Crystal record: Ti4NbMo3N4 (I4mm)

Ti4NbMo3N4 was modelled from TiVN (P4/nmm; itself a constructed crystal) by replacing V by Mo, then replacing 25% of the Mo by Nb in an ordered pattern.

r2SCAN: meta-GGA DFT, gave the structure
HSEsol: hybrid DFT, relaxed for itself
PBEsol: plane-wave DFT, relaxed for itself

Computing times, on virtual CPUs of a shared Intel Xeon server
Method | k-points | One run
r2SCAN | 7×7×7 | 85 s on 1 CPU
PBEsol | 7×7×7 | 82 s on 1 CPU
HSEsol | 7×7×7 | 2.6 min on 8 CPUs
One run is the wall time to compute the 12-atom cell from scratch, at fixed geometry with those k-points, plus any analysis of its bands, orbitals and charges, which differs between methods.

HSEsol tends to make a metal's bands too wide and its moments too large, so a GGA is often nearer to measurement. HSEsol is HSE06's screened hybrid on PBEsol in place of PBE. The density of states is a broadened average over interpolated bands, and can be 20% or more from the value at the Fermi level itself.

Property | r2SCAN | HSEsol | PBEsol
Formation energy (eV/atom) | −1.176 | n/a | −1.174
Volume per atom (Å³) | 12.08 | 11.67 | 11.83
Bulk modulus (GPa) | n/a | n/a | 250
Density of states within 0.4 eV of E_F (states/eV per atom) | 0.52 | 0.38 | 0.56
Shear modulus (GPa) | n/a | n/a | 108
Debye temperature from elasticity (K) | n/a | n/a | 561

It has no band gap in r2SCAN, and the states at the Fermi level are mainly Mo d and Ti d. It has none in HSEsol either.

At 0 K, r2SCAN finds no imaginary vibration at the zone centre. Its r2SCAN energy of mixing from TiMoN and TiNbN in the P4/nmm structure is +25 meV/atom.

{"space_group": "I4mm (No. 107)", "abc_angstrom": [4.376, 4.376, 15.141], "angles": [90, 90, 90], "sites": [["N", "2a", 0, 0, 0.1846], ["N", "2a", 0, 0, 0.6837], ["N", "4b", 0, 0.5, 0.3158], ["Ti", "2a", 0, 0, 0.8196], ["Ti", "2a", 0, 0, 0.3182], ["Ti", "4b", 0, 0.5, 0.1836], ["Nb", "2a", 0, 0, 0.046], ["Mo", "2a", 0, 0, 0.5446], ["Mo", "4b", 0, 0.5, 0.4522]]}